Relaxed point defects in Dy2NiSn6 (Cmmm)

Each is one defect in a periodic cell, named by the atoms that it adds and removes. Nearby atoms may have rearranged, and its site needn't be the most stable one. Unless it was free, the lattice is the bulk crystal's, which may come from another functional.

One interstitial H atom (Dy4HNi2Sn12), relaxed in r2SCAN with the lattice free:
19
Lattice="-2.1675 11.3566 0 -6.5087 11.3554 -4.4024 -6.5087 11.3554 4.4025" pbc="T T T"
Ni -4.294 11.378 -2.149
Sn -6.464 12.939 -2.146
Sn -6.46 18.038 -2.146
Sn -8.631 21.177 -2.143
Ni -10.802 22.733 -2.141
Sn -8.634 16.016 -1.925
H -2.122 5.097 0.056
Dy -2.12 7.356 0.056
Sn -4.292 9.821 0.056
Sn -4.294 12.911 0.056
Dy -6.29 15.417 0.056
Dy -8.626 18.76 0.056
Sn -10.807 21.181 0.056
Sn -10.796 24.299 0.056
Dy -13.146 26.764 0.056
Sn -8.634 16.016 2.038
Sn -6.464 12.939 2.259
Sn -6.46 18.038 2.259
Sn -8.631 21.177 2.256
